Relaxed point defects in Ga2Sn2S5 (Pna21)

Each is one defect in a periodic cell, named by the atoms that it adds and removes. Nearby atoms may have rearranged, and its site needn't be the most stable one. Unless it was free, the lattice is the bulk crystal's, which may come from another functional.

One interstitial Ga atom (Ga17S40Sn16, charge +3), relaxed in r2SCAN:
73
Lattice="0 -12.656 0 0 -6.328 -10.9732 12.5543 -6.328 0" pbc="T T T"
Sn 5.972 -12.993 -10.814
Sn 0.028 -9.249 -10.841
Sn 12.311 -21.801 -10.666
Sn 5.837 -19.366 -10.733
S 0.032 -18.094 -10.399
S 0.069 -11.798 -10.388
S 6.301 -10.417 -10.393
S 6.267 -16.737 -10.333
S 9.848 -22.068 -9.415
S 3.538 -19.087 -9.397
S 9.823 -15.745 -9.446
S 3.62 -12.775 -9.409
Ga 9.023 -19.952 -9.255
Ga 2.915 -14.951 -9.227
Ga 9.126 -13.518 -9.146
Ga 2.873 -8.619 -9.103
S 6.909 -19.94 -8.393
S 6.964 -13.576 -8.339
S 0.72 -8.666 -8.324
S 0.852 -14.994 -8.241
Sn 6.56 -16.017 -7.877
Sn 6.723 -9.841 -7.753
Sn 0.511 -6.13 -7.693
S 10.365 -12.468 -7.561
S 10.204 -18.81 -7.541
Ga 9.122 -16.805 -7.492
S 4.098 -16.069 -7.533
S 4.072 -9.727 -7.519
Sn 0.93 -12.503 -7.269
S 3.329 -12.781 -5.744
S 9.653 -9.449 -5.716
S 3.416 -6.4 -5.726
S 9.69 -15.71 -5.589
Ga 3.991 -14.933 -5.49
Ga 10.332 -13.465 -5.528
Ga 3.986 -8.568 -5.539
Ga 10.205 -19.956 -5.437
Sn 6.404 -18.665 -5.265
Sn 0.218 -3.551 -5.251
Sn 6.61 -12.317 -5.248
Sn 0.325 -9.783 -5.179
S 6.22 -14.961 -4.975
S 12.439 -19.884 -4.948
S 12.498 -13.546 -4.894
S 6.2 -8.607 -4.917
S 2.64 -15.934 -3.96
S 8.868 -18.935 -3.919
S 8.947 -12.575 -3.949
S 2.679 -9.582 -3.934
Ga 3.333 -11.773 -3.675
Ga 3.332 -5.453 -3.664
Ga 9.644 -10.377 -3.65
Ga 9.661 -16.861 -3.534
S 5.5 -11.775 -2.911
S 5.503 -5.466 -2.86
S 11.811 -16.686 -2.809
S 11.79 -10.346 -2.833
Sn 5.805 -15.568 -2.306
Sn 5.734 -9.191 -2.341
Sn 12.068 -19.225 -2.082
S 8.449 -15.683 -2.031
Sn 12.052 -12.86 -2.019
S 2.176 -12.85 -2.028
S 8.399 -9.345 -2.021
S 2.176 -6.532 -2.032
S 9.125 -12.632 -0.292
S 2.857 -9.569 -0.279
S 9.109 -6.309 -0.234
S 2.78 -3.246 -0.202
Ga 8.444 -10.525 -0.077
Ga 8.528 -16.792 -0.006
Ga 2.246 -11.713 -0.024
Ga 2.267 -5.46 -0.005

One interstitial Ga atom (Ga17S40Sn16, charge +1), relaxed in r2SCAN:
73
Lattice="0 -12.656 0 0 -6.328 -10.9732 12.5543 -6.328 0" pbc="T T T"
Ga 8.54 -16.826 -10.962
Ga 2.269 -17.951 -10.946
Ga 2.294 -11.666 -10.939
Sn 12.485 -15.428 -10.788
Sn 12.258 -21.781 -10.676
Sn 5.961 -19.29 -10.713
Sn 5.989 -12.969 -10.666
S 0.063 -18.034 -10.314
S 6.351 -16.704 -10.324
S 0.084 -11.693 -10.314
S 6.332 -10.386 -10.322
S 9.849 -22.104 -9.41
S 3.62 -18.993 -9.397
S 9.908 -15.689 -9.442
S 3.583 -12.693 -9.351
Ga 9.076 -19.964 -9.178
Ga 2.88 -14.874 -9.125
Ga 9.128 -13.527 -9.098
Ga 2.961 -8.514 -9.098
S 6.965 -19.903 -8.317
S 0.729 -14.91 -8.306
S 6.989 -13.551 -8.272
S 0.799 -8.498 -8.345
Sn 6.669 -16.112 -7.677
Sn 0.572 -12.346 -7.7
Sn 6.75 -9.805 -7.695
Sn 0.494 -5.972 -7.692
S 10.357 -19.001 -7.523
S 4.043 -15.92 -7.456
S 10.385 -12.519 -7.479
S 4.095 -9.615 -7.443
Ga 11.018 -16.502 -7.277
S 9.701 -9.487 -5.659
S 3.413 -6.35 -5.667
S 9.319 -15.644 -5.632
S 3.392 -12.623 -5.642
Ga 10.274 -19.997 -5.43
Ga 3.956 -14.79 -5.442
Ga 10.276 -13.574 -5.443
Ga 4.081 -8.482 -5.433
Sn 6.537 -18.621 -5.211
Sn 6.587 -12.294 -5.169
Sn 0.285 -3.48 -5.195
Sn 0.588 -9.787 -5.145
S 12.484 -19.86 -4.845
S 6.161 -14.875 -4.833
S 12.476 -13.585 -4.844
S 6.284 -8.548 -4.832
S 8.951 -18.905 -3.921
S 2.654 -15.858 -3.881
S 8.968 -12.578 -3.857
S 2.851 -9.482 -3.75
Ga 9.664 -16.756 -3.645
Ga 3.457 -11.71 -3.582
Ga 9.694 -10.411 -3.602
Ga 3.39 -5.37 -3.631
S 11.832 -16.7 -2.917
S 5.605 -11.753 -2.772
S 11.854 -10.39 -2.804
S 5.543 -5.405 -2.819
Sn 12.094 -19.246 -2.232
Sn 5.81 -15.508 -2.228
Sn 12.099 -12.943 -2.191
Sn 5.836 -9.172 -2.196
S 8.47 -15.693 -2.012
S 2.188 -12.743 -1.983
S 8.507 -9.341 -1.974
S 2.197 -6.432 -1.988
S 9.172 -12.628 -0.21
S 2.878 -9.475 -0.2
S 9.11 -6.322 -0.196
S 2.857 -3.156 -0.18
Ga 8.534 -16.816 -0.001

One interstitial Ga atom (Ga17S40Sn16, charge +2, atomic moments summing to 0.7 μB), loosely relaxed in r2SCAN:
73
Lattice="0 -12.656 0 0 -6.328 -10.9732 12.5543 -6.328 0" pbc="T T T"
Sn 12.549 -15.53 -10.829
Sn 12.262 -21.816 -10.728
Sn 5.912 -19.363 -10.728
Sn 5.953 -13.013 -10.727
S 0.046 -18.091 -10.392
S 0.077 -11.754 -10.393
S 6.307 -10.428 -10.357
S 6.295 -16.761 -10.345
S 9.918 -15.752 -9.493
S 9.851 -22.119 -9.447
S 3.582 -19.071 -9.41
S 3.572 -12.753 -9.384
Ga 9.107 -19.979 -9.235
Ga 2.807 -14.911 -9.186
Ga 9.118 -13.577 -9.157
Ga 2.904 -8.599 -9.125
S 6.994 -19.922 -8.363
S 0.691 -14.927 -8.311
S 6.973 -13.639 -8.326
S 0.748 -8.645 -8.339
Sn 6.478 -16.148 -7.781
Sn 6.755 -9.837 -7.738
Sn 0.503 -6.107 -7.689
S 10.408 -18.927 -7.569
Ga 9.093 -16.952 -7.553
S 10.36 -12.516 -7.568
S 3.886 -16.032 -7.501
S 4.099 -9.682 -7.512
Sn 0.783 -12.454 -7.381
S 3.295 -12.732 -5.734
S 9.662 -9.472 -5.727
S 3.408 -6.394 -5.725
S 9.749 -15.74 -5.632
Ga 10.251 -19.987 -5.458
Ga 3.908 -14.889 -5.486
Ga 10.327 -13.506 -5.526
Ga 4.001 -8.557 -5.511
Sn 6.427 -18.657 -5.27
Sn 6.571 -12.331 -5.25
Sn 0.319 -9.764 -5.176
Sn 0.239 -3.525 -5.237
S 12.468 -19.875 -4.918
S 6.143 -14.939 -4.937
S 12.505 -13.521 -4.889
S 6.211 -8.597 -4.891
S 8.902 -18.916 -3.977
S 8.935 -12.597 -3.96
S 2.62 -15.924 -3.906
S 2.68 -9.567 -3.918
Ga 3.338 -11.76 -3.671
Ga 9.641 -10.405 -3.667
Ga 3.345 -5.441 -3.666
Ga 9.672 -16.823 -3.581
S 5.503 -11.772 -2.894
S 5.51 -5.454 -2.864
S 11.819 -16.695 -2.817
S 11.784 -10.349 -2.838
Sn 5.768 -15.555 -2.299
Sn 5.746 -9.195 -2.306
Sn 12.079 -19.238 -2.104
S 8.431 -15.705 -2.045
Sn 12.071 -12.855 -2.031
S 2.181 -12.831 -2.016
S 8.409 -9.364 -2.04
S 2.193 -6.511 -2.017
S 9.159 -12.622 -0.261
S 2.832 -9.535 -0.246
S 9.102 -6.338 -0.242
S 2.835 -3.213 -0.221
Ga 8.487 -10.499 -0.055
Ga 8.509 -16.829 -0.027
Ga 2.263 -11.693 -0.014
Ga 2.281 -5.405 -0.006

One interstitial Sn atom (Ga16S40Sn17, charge +4), loosely relaxed in r2SCAN:
73
Lattice="0 -12.656 0 0 -6.328 -10.9732 12.5543 -6.328 0" pbc="T T T"
Ga 8.547 -23.167 -10.928
Ga 2.289 -18.051 -10.949
Ga 8.513 -16.798 -10.941
Ga 2.265 -11.721 -10.947
Sn 12.339 -21.845 -10.751
Sn 12.472 -15.537 -10.685
Sn 6.037 -12.931 -10.725
Sn 5.954 -19.325 -10.596
S 0.072 -18.11 -10.351
S 0.085 -11.779 -10.266
S 6.339 -10.367 -10.313
S 6.31 -16.693 -10.2
S 9.934 -22.131 -9.44
Ga 9.219 -19.997 -9.326
S 3.589 -19.064 -9.329
S 9.835 -15.83 -9.287
S 3.54 -12.737 -9.325
Ga 2.849 -14.92 -9.21
Ga 9.163 -13.619 -9.059
Ga 2.888 -8.583 -9.066
S 0.757 -14.91 -8.306
S 7.189 -19.773 -8.237
S 6.983 -13.567 -8.219
S 0.744 -8.58 -8.249
Sn 0.518 -5.992 -7.771
S 10.592 -19.017 -7.66
Sn 6.366 -15.926 -7.725
Sn 0.958 -12.333 -7.745
S 10.386 -12.412 -7.565
S 4.092 -9.675 -7.461
Sn 6.771 -9.696 -7.492
S 3.927 -16.012 -7.429
Sn 8.867 -17.284 -7.099
S 9.617 -9.493 -5.657
S 9.879 -15.602 -5.569
S 3.438 -12.7 -5.64
S 3.308 -6.416 -5.592
Ga 10.375 -20.073 -5.542
Ga 10.377 -13.345 -5.51
Sn 5.957 -18.609 -5.365
Ga 3.955 -14.856 -5.373
Ga 3.909 -8.612 -5.445
Sn 6.545 -12.314 -5.179
Sn 0.36 -9.815 -5.165
Sn 0.29 -3.554 -5.156
S 6.217 -14.974 -4.938
S 6.154 -8.53 -4.906
S 12.509 -19.919 -4.84
S 12.527 -13.524 -4.788
S 8.793 -18.601 -4.662
S 8.958 -12.568 -3.917
S 2.641 -15.903 -3.829
S 2.676 -9.585 -3.803
Ga 9.714 -16.764 -3.572
Ga 3.39 -11.766 -3.577
Ga 9.653 -10.389 -3.565
Ga 3.279 -5.426 -3.521
S 11.832 -16.826 -2.804
S 5.564 -11.747 -2.78
S 11.807 -10.404 -2.768
S 5.491 -5.489 -2.833
Sn 5.776 -9.177 -2.252
Sn 12.135 -19.393 -2.196
Sn 5.833 -15.611 -2.18
Sn 12.033 -12.969 -2.162
S 8.47 -15.755 -1.997
S 2.217 -12.871 -1.97
S 8.437 -9.309 -1.947
S 2.15 -6.551 -1.937
S 9.109 -12.604 -0.314
S 2.91 -9.576 -0.239
S 9.001 -6.392 -0.158
S 2.776 -3.195 -0.164

One interstitial Sn atom (Ga16S40Sn17, charge +2), loosely relaxed in r2SCAN:
73
Lattice="0 -12.656 0 0 -6.328 -10.9732 12.5543 -6.328 0" pbc="T T T"
Ga 8.541 -16.764 -10.877
Sn 12.216 -21.811 -10.768
Sn 12.254 -15.474 -10.707
Sn 5.965 -13.101 -10.589
S 0.044 -18.065 -10.368
S 0.021 -11.739 -10.369
S 6.333 -10.491 -10.38
S 6.323 -16.885 -10.32
S 3.63 -19.171 -9.676
S 3.532 -12.681 -9.454
S 9.899 -22.146 -9.428
S 9.877 -15.729 -9.336
Ga 2.734 -14.817 -9.222
Ga 9.249 -13.518 -9.162
Ga 2.869 -8.653 -9.165
Ga 9.249 -19.976 -9.145
S 7.068 -20.098 -8.467
S 0.623 -14.881 -8.37
S 0.744 -8.593 -8.325
S 7.158 -13.45 -8.188
Sn 5.055 -18.075 -7.703
Sn 0.431 -12.333 -7.732
Sn 6.778 -9.912 -7.744
Sn 0.508 -6.021 -7.747
S 4.074 -15.639 -7.561
S 10.323 -18.827 -7.499
S 10.448 -12.458 -7.525
S 4.128 -9.633 -7.529
Sn 7.296 -15.844 -7.095
S 9.653 -15.709 -5.696
S 3.409 -12.634 -5.704
S 9.659 -9.457 -5.676
S 3.258 -6.434 -5.712
Ga 10.311 -19.98 -5.509
Ga 10.299 -13.524 -5.504
Ga 4.042 -8.562 -5.498
Ga 3.958 -14.783 -5.432
Sn 6.552 -12.212 -5.193
Sn 0.368 -9.801 -5.224
Sn 0.236 -3.501 -5.234
Sn 6.738 -18.786 -4.971
S 12.502 -19.895 -4.877
S 12.487 -13.547 -4.874
S 6.203 -14.855 -4.827
S 6.225 -8.661 -4.815
S 2.676 -15.893 -3.911
S 8.949 -12.556 -3.931
S 2.694 -9.527 -3.917
S 9.064 -18.928 -3.845
Ga 3.364 -11.718 -3.657
Ga 3.368 -5.404 -3.661
Ga 9.663 -16.708 -3.618
Ga 9.658 -10.383 -3.611
S 11.818 -16.703 -2.874
S 5.515 -11.79 -2.81
S 11.817 -10.375 -2.83
S 5.492 -5.558 -2.761
Sn 12.059 -19.289 -2.235
Sn 12.052 -12.941 -2.248
S 2.15 -12.776 -2.054
Sn 5.793 -9.27 -2.091
S 2.143 -6.475 -2.062
Sn 5.744 -15.669 -2.046
S 8.426 -15.685 -2.003
S 8.448 -9.366 -1.952
S 2.86 -9.49 -0.262
S 9.18 -6.324 -0.25
S 2.833 -3.192 -0.271
S 9.163 -12.608 -0.199
Sn 6.375 -13.045 -0.054
Ga 2.209 -11.619 -0.08
Ga 2.22 -5.337 -0.065
Ga 8.563 -16.843 -0.018

One interstitial Sn atom (Ga16S40Sn17, charge +3, atomic moments summing to 0.7 μB), loosely relaxed in r2SCAN:
73
Lattice="0 -12.656 0 0 -6.328 -10.9732 12.5543 -6.328 0" pbc="T T T"
Ga 8.533 -23.181 -10.953
Ga 2.249 -11.701 -10.951
Ga 2.287 -18.041 -10.945
Ga 8.518 -16.792 -10.931
Sn 12.292 -21.844 -10.75
Sn 5.953 -19.33 -10.666
Sn 12.404 -15.513 -10.662
Sn 6.011 -12.904 -10.743
S 0.074 -18.104 -10.342
S 6.286 -16.69 -10.307
S 0.061 -11.761 -10.281
S 6.326 -10.345 -10.342
S 9.9 -22.161 -9.437
Ga 9.201 -20.017 -9.282
S 3.605 -19.053 -9.345
S 9.788 -15.802 -9.266
S 3.53 -12.724 -9.344
Ga 2.809 -14.898 -9.202
Ga 9.114 -13.591 -9.084
Ga 2.886 -8.567 -9.082
S 7.122 -19.837 -8.299
S 0.709 -14.907 -8.318
S 6.929 -13.451 -8.279
S 0.744 -8.578 -8.247
Sn 6.349 -15.855 -7.818
Sn 0.853 -12.341 -7.755
Sn 0.497 -5.995 -7.762
S 10.604 -19.084 -7.627
Sn 6.765 -9.739 -7.559
S 10.366 -12.455 -7.548
S 4.092 -9.656 -7.471
S 3.892 -15.97 -7.445
Sn 8.764 -17.368 -7.031
S 3.425 -12.679 -5.641
S 9.655 -9.516 -5.648
S 3.354 -6.397 -5.62
Ga 10.397 -20.085 -5.498
S 9.893 -15.655 -5.549
Ga 10.359 -13.401 -5.489
Ga 3.962 -14.836 -5.385
Ga 3.955 -8.588 -5.448
Sn 6.088 -18.639 -5.323
Sn 6.545 -12.313 -5.166
Sn 0.371 -9.793 -5.157
Sn 0.308 -3.57 -5.144
S 6.213 -14.949 -4.911
S 6.192 -8.563 -4.901
S 12.548 -19.935 -4.833
S 12.532 -13.507 -4.802
S 8.897 -18.726 -4.395
S 8.957 -12.587 -3.895
S 2.661 -15.904 -3.833
S 2.706 -9.565 -3.811
Ga 3.396 -11.751 -3.579
Ga 9.667 -10.41 -3.569
Ga 9.773 -16.783 -3.542
Ga 3.319 -5.43 -3.547
S 11.9 -16.812 -2.775
S 5.567 -11.752 -2.78
S 11.821 -10.404 -2.756
S 5.513 -5.464 -2.825
Sn 12.153 -19.389 -2.213
Sn 5.84 -15.582 -2.2
Sn 12.046 -12.968 -2.18
Sn 5.798 -9.184 -2.22
S 8.491 -15.747 -2.002
S 2.227 -12.862 -1.969
S 8.461 -9.324 -1.954
S 2.159 -6.527 -1.949
S 9.123 -12.603 -0.269
S 2.882 -9.56 -0.235
S 9.022 -6.394 -0.2
S 2.764 -3.182 -0.174

One interstitial Sn atom (Ga16S40Sn17, charge +1, atomic moments summing to 0.6 μB), relaxed in r2SCAN:
73
Lattice="0 -12.656 0 0 -6.328 -10.9732 12.5543 -6.328 0" pbc="T T T"
Sn 6.272 -19.366 -10.958
Ga 8.535 -16.789 -10.89
Sn 12.224 -21.827 -10.774
Sn 12.211 -15.443 -10.697
Sn 5.925 -13.048 -10.639
S 0.046 -18.083 -10.366
S 0.013 -11.704 -10.374
S 6.312 -10.425 -10.42
S 6.334 -16.875 -10.272
S 3.639 -19.13 -9.655
S 3.5 -12.684 -9.453
S 9.889 -22.149 -9.421
S 9.853 -15.71 -9.355
Ga 9.245 -19.972 -9.152
Ga 2.717 -14.832 -9.215
Ga 9.144 -13.509 -9.165
Ga 2.888 -8.61 -9.197
S 7.074 -20.07 -8.456
S 0.607 -14.881 -8.358
S 7.029 -13.374 -8.295
S 0.759 -8.589 -8.339
Sn 0.435 -12.325 -7.753
Sn 6.75 -9.924 -7.773
Sn 0.482 -6.03 -7.745
Sn 5.234 -18.021 -7.587
S 4.072 -15.656 -7.595
S 10.32 -18.823 -7.494
S 10.404 -12.523 -7.516
S 4.112 -9.605 -7.532
Sn 7.39 -15.828 -7.134
S 3.413 -12.63 -5.717
S 9.66 -9.448 -5.675
S 3.266 -6.411 -5.701
S 9.742 -15.792 -5.613
Ga 10.33 -19.975 -5.501
Ga 3.975 -14.786 -5.489
Ga 10.292 -13.581 -5.486
Ga 4.033 -8.541 -5.494
Sn 6.537 -12.258 -5.2
Sn 0.34 -9.813 -5.189
Sn 0.25 -3.498 -5.229
Sn 6.782 -18.819 -4.977
S 12.52 -19.887 -4.876
S 6.208 -14.879 -4.875
S 12.491 -13.551 -4.864
S 6.197 -8.689 -4.774
S 2.691 -15.887 -3.948
S 8.945 -12.577 -3.929
S 2.699 -9.533 -3.91
S 9.102 -18.945 -3.809
Ga 3.364 -11.725 -3.664
Ga 3.375 -5.4 -3.673
Ga 9.65 -10.401 -3.619
Ga 9.729 -16.727 -3.544
S 11.884 -16.729 -2.788
S 5.503 -11.82 -2.804
S 11.81 -10.375 -2.829
S 5.511 -5.52 -2.808
Sn 12.088 -19.322 -2.225
Sn 12.057 -12.94 -2.243
Sn 5.762 -15.624 -2.105
S 2.164 -12.803 -2.062
Sn 5.765 -9.281 -2.105
S 2.148 -6.457 -2.058
S 8.451 -15.67 -1.994
S 8.429 -9.391 -1.962
S 2.81 -9.498 -0.264
S 9.171 -6.308 -0.259
S 2.868 -3.196 -0.284
S 9.158 -12.623 -0.204
Ga 2.22 -11.652 -0.08
Ga 2.215 -5.325 -0.061
Ga 8.548 -16.832 -0.018

S in place of one Ga atom (Ga15S41Sn16, charge +1), relaxed in r2SCAN:
72
Lattice="0 -12.656 0 0 -6.328 -10.9732 12.5543 -6.328 0" pbc="T T T"
Ga 8.537 -23.131 -10.9
Sn 12.011 -21.877 -10.936
Ga 8.498 -16.781 -10.92
Sn 6.306 -13.037 -10.752
Sn 6.007 -19.265 -10.678
Sn 12.169 -15.403 -10.661
S 0.004 -18.064 -10.355
S 12.543 -17.991 -10.321
S 6.302 -16.694 -10.262
S 6.338 -10.435 -10.289
S 3.414 -12.969 -9.598
S 2.749 -14.935 -9.531
S 3.541 -18.958 -9.412
S 9.867 -15.76 -9.363
S 9.865 -22.075 -9.345
Ga 9.133 -19.886 -9.106
Ga 2.873 -8.514 -9.136
Ga 9.142 -13.605 -9.013
S 0.849 -14.914 -8.616
S 7 -19.904 -8.264
S 6.992 -13.569 -8.254
S 0.719 -8.559 -8.314
Sn 0.518 -12.288 -7.754
Sn 0.484 -6.003 -7.701
Sn 6.696 -16.169 -7.557
Sn 6.73 -9.806 -7.632
S 10.452 -18.884 -7.513
S 10.373 -12.494 -7.458
S 4.061 -9.605 -7.504
S 4.206 -16.108 -7.207
S 9.774 -15.783 -5.653
S 3.536 -12.74 -5.669
S 9.672 -9.443 -5.69
S 3.43 -6.379 -5.665
Ga 10.302 -19.961 -5.473
Ga 4.137 -14.913 -5.357
Ga 10.294 -13.604 -5.45
Ga 3.991 -8.54 -5.448
Sn 6.502 -18.654 -5.221
Sn 0.247 -9.814 -5.221
Sn 6.563 -12.336 -5.143
Sn 0.424 -3.478 -5.143
S 12.536 -19.878 -4.885
S 12.53 -13.538 -4.873
S 6.21 -8.621 -4.847
S 6.345 -14.882 -4.681
S 8.972 -18.919 -3.922
S 2.673 -9.597 -3.903
S 2.719 -15.86 -3.779
S 9.028 -12.573 -3.848
Ga 3.427 -11.752 -3.66
Ga 9.678 -10.383 -3.651
Ga 9.672 -16.761 -3.618
Ga 3.407 -5.391 -3.631
S 11.851 -16.752 -2.819
S 5.551 -11.737 -2.76
S 11.846 -10.349 -2.831
S 5.551 -5.434 -2.799
Sn 12.102 -19.334 -2.286
Sn 12.016 -12.928 -2.324
Sn 5.839 -9.185 -2.252
Sn 5.85 -15.539 -2.119
S 2.11 -6.437 -2.055
S 2.19 -12.795 -2.017
S 8.469 -9.354 -1.981
S 8.52 -15.706 -1.941
S 2.547 -9.393 -0.503
S 9.086 -12.616 -0.178
S 2.968 -3.23 -0.164
S 9.094 -6.333 -0.127
Ga 2.133 -5.29 -0.096
Ga 2.193 -11.687 -0.023

S in place of one Sn atom (Ga16S41Sn15, charge +2), loosely relaxed in r2SCAN:
72
Lattice="0 -12.656 0 0 -6.328 -10.9732 12.5543 -6.328 0" pbc="T T T"
Sn 12.348 -21.734 -10.793
Sn 12.294 -15.499 -10.85
Ga 2.383 -11.602 -10.841
Sn 5.883 -19.256 -10.673
Sn 6.06 -12.964 -10.654
S 12.529 -24.205 -10.586
S 6.359 -16.696 -10.305
S 0.123 -11.725 -10.346
S 6.402 -10.382 -10.346
S 9.999 -22.01 -9.587
S 9.936 -15.805 -9.496
S 3.485 -18.901 -9.334
Ga 9.255 -13.648 -9.263
S 3.679 -12.678 -9.317
Ga 9.152 -19.888 -9.219
Ga 2.921 -14.846 -9.143
Ga 2.885 -8.42 -9.088
S 7.021 -19.899 -8.35
S 0.718 -14.953 -8.436
S 7.207 -13.502 -8.278
S 0.62 -8.643 -8.218
Sn 6.686 -9.769 -7.688
S 0.153 -6.692 -7.684
Sn 6.778 -16.075 -7.648
S 10.308 -18.894 -7.502
S 4.104 -15.895 -7.505
S 10.667 -12.773 -7.466
Sn 0.386 -12.498 -7.48
S 4.01 -9.566 -7.485
S 9.715 -15.814 -5.74
S 3.363 -12.639 -5.687
S 9.712 -9.587 -5.682
S 3.3 -6.336 -5.68
Ga 10.236 -20.057 -5.506
Ga 3.97 -14.796 -5.477
Ga 3.969 -8.462 -5.45
Ga 10.284 -13.712 -5.264
Sn 6.539 -18.642 -5.223
Sn 6.499 -12.285 -5.228
Sn 0.277 -3.613 -5.222
Sn 0.366 -9.79 -5.086
S 12.477 -19.985 -4.953
S 6.181 -14.877 -4.87
S 6.184 -8.562 -4.866
S 12.422 -13.6 -4.403
S 8.926 -18.985 -3.959
S 2.647 -15.844 -3.91
S 8.86 -12.617 -3.902
S 2.715 -9.525 -3.832
Ga 9.63 -16.82 -3.729
Ga 3.396 -5.338 -3.679
Ga 3.396 -11.718 -3.625
Ga 9.614 -10.478 -3.611
S 11.765 -16.74 -2.849
S 5.548 -11.74 -2.822
S 5.525 -5.415 -2.833
S 11.77 -10.527 -2.686
Sn 5.823 -15.513 -2.242
Sn 5.795 -9.183 -2.236
Sn 12.111 -19.175 -2.073
S 8.463 -15.713 -2.095
S 2.224 -12.78 -1.984
S 8.444 -9.333 -2.033
S 2.307 -6.398 -1.901
Sn 12.338 -12.896 -1.844
S 9.166 -12.627 -0.3
S 2.792 -9.405 -0.252
S 9.225 -6.287 -0.277
Ga 8.589 -16.789 -0.077
Ga 8.536 -10.484 -0.051
S 2.826 -3.088 -0.136
Ga 2.23 -11.587 -0.017

S in place of one Sn atom (Ga16S41Sn15, charge +1, atomic moments summing to 0.7 μB), relaxed in r2SCAN:
72
Lattice="0 -12.656 0 0 -6.328 -10.9732 12.5543 -6.328 0" pbc="T T T"
Sn 12.303 -15.529 -10.866
Ga 2.333 -11.631 -10.871
Sn 12.319 -21.745 -10.719
Sn 5.912 -19.263 -10.672
Sn 6.03 -12.977 -10.655
S 12.55 -24.256 -10.558
S 6.378 -10.391 -10.353
S 6.359 -16.695 -10.303
S 0.114 -11.708 -10.282
S 9.921 -22.061 -9.467
S 9.933 -15.797 -9.502
S 3.513 -18.935 -9.352
Ga 9.246 -13.642 -9.282
S 3.665 -12.69 -9.341
Ga 9.142 -19.913 -9.167
Ga 2.93 -14.868 -9.133
Ga 2.888 -8.442 -9.104
S 6.992 -19.892 -8.325
S 0.765 -14.951 -8.34
S 7.206 -13.499 -8.28
S 0.621 -8.611 -8.251
S 0.134 -6.652 -7.762
Sn 6.804 -16.082 -7.658
Sn 6.683 -9.778 -7.722
S 10.333 -18.89 -7.498
S 4.148 -15.9 -7.497
S 10.665 -12.774 -7.512
Sn 0.441 -12.475 -7.477
S 4.005 -9.573 -7.479
S 9.691 -15.809 -5.72
S 3.375 -12.659 -5.687
S 9.689 -9.55 -5.705
S 3.356 -6.323 -5.677
Ga 10.242 -20.033 -5.5
Ga 3.993 -14.815 -5.471
Ga 3.969 -8.465 -5.446
Ga 10.315 -13.711 -5.302
Sn 6.517 -18.642 -5.218
Sn 6.521 -12.279 -5.208
Sn 0.286 -3.569 -5.223
Sn 0.335 -9.794 -5.108
S 12.462 -19.96 -4.902
S 6.208 -14.875 -4.857
S 6.185 -8.571 -4.859
S 12.466 -13.575 -4.576
S 8.921 -18.973 -3.943
S 2.676 -15.857 -3.902
S 8.908 -12.588 -3.923
S 2.694 -9.527 -3.845
Ga 9.64 -16.812 -3.702
Ga 3.383 -11.72 -3.632
Ga 9.654 -10.432 -3.632
Ga 3.392 -5.367 -3.64
S 11.774 -16.718 -2.835
S 5.537 -11.731 -2.819
S 5.54 -5.406 -2.814
S 11.801 -10.419 -2.75
Sn 5.824 -15.5 -2.243
Sn 5.79 -9.171 -2.236
Sn 12.085 -19.18 -2.067
S 8.463 -15.708 -2.07
Sn 12.188 -12.911 -1.979
S 2.207 -12.777 -1.996
S 8.443 -9.356 -2.03
S 2.238 -6.401 -1.929
S 9.13 -12.651 -0.253
S 9.219 -6.275 -0.29
S 2.866 -9.447 -0.223
S 2.832 -3.118 -0.145
Ga 8.584 -16.779 -0.037
Ga 2.236 -11.602 -0.016
Ga 8.533 -10.497 -0.037

Ga in place of one S atom (Ga17S39Sn16, charge +1), loosely relaxed in r2SCAN:
72
Lattice="0 -12.656 0 0 -6.328 -10.9732 12.5543 -6.328 0" pbc="T T T"
Ga 8.442 -23.13 -10.967
Ga 2.251 -17.954 -10.955
Sn 12.234 -21.794 -10.697
Sn 5.931 -19.239 -10.653
Sn 12.321 -15.377 -10.71
Sn 5.964 -13.183 -10.566
S 0.35 -11.583 -10.467
S 0.051 -18.035 -10.31
S 6.413 -16.665 -10.303
S 6.212 -10.558 -10.168
S 9.78 -22.093 -9.435
S 10.004 -15.727 -9.449
S 3.608 -12.799 -9.383
S 3.639 -18.774 -9.31
Ga 3.19 -8.364 -9.184
Ga 9.132 -19.904 -9.148
Ga 2.843 -14.93 -9.111
Ga 9.193 -13.572 -9.116
S 0.973 -8.525 -8.442
S 6.989 -19.915 -8.297
S 0.689 -14.877 -8.312
S 7.064 -13.641 -8.222
Sn 0.53 -12.292 -7.828
Sn 6.737 -16.203 -7.701
Sn 0.531 -6.026 -7.698
S 10.392 -18.832 -7.567
S 4.08 -15.948 -7.453
S 10.411 -12.522 -7.51
Sn 6.734 -9.783 -7.508
S 4.107 -9.625 -7.439
S 3.402 -6.423 -5.765
S 9.588 -15.747 -5.688
S 3.374 -12.692 -5.656
S 9.708 -9.408 -5.709
Ga 10.29 -19.888 -5.519
Ga 3.918 -14.85 -5.451
Ga 10.257 -13.61 -5.49
Ga 3.952 -8.573 -5.425
Sn 6.53 -18.718 -5.297
Sn 0.225 -9.814 -5.172
Sn 0.2 -3.434 -5.23
Sn 6.526 -12.295 -5.122
S 12.479 -19.814 -4.839
S 12.454 -13.553 -4.84
S 6.181 -8.633 -4.804
S 6.125 -14.924 -4.72
S 8.912 -18.903 -3.96
S 2.65 -15.932 -3.875
S 8.938 -12.552 -3.923
S 2.621 -9.611 -3.864
Ga 9.585 -16.731 -3.665
Ga 9.655 -10.378 -3.663
Ga 3.332 -5.469 -3.74
Ga 3.335 -11.78 -3.596
S 5.503 -5.531 -2.897
S 11.717 -16.68 -2.794
S 5.499 -11.785 -2.768
S 11.798 -10.363 -2.838
Sn 5.699 -15.723 -2.349
Sn 12.016 -19.276 -2.217
Sn 12.079 -12.917 -2.199
Sn 5.786 -9.21 -2.186
S 2.185 -6.606 -2.142
S 8.268 -15.704 -2.01
S 8.445 -9.343 -2.013
S 2.152 -12.848 -1.939
S 9.151 -12.618 -0.218
S 2.822 -9.474 -0.219
S 9.069 -6.287 -0.189
Ga 2.583 -5.377 -0.247
Ga 4.063 -3.399 -0.075
Ga 8.62 -10.457 -0.011
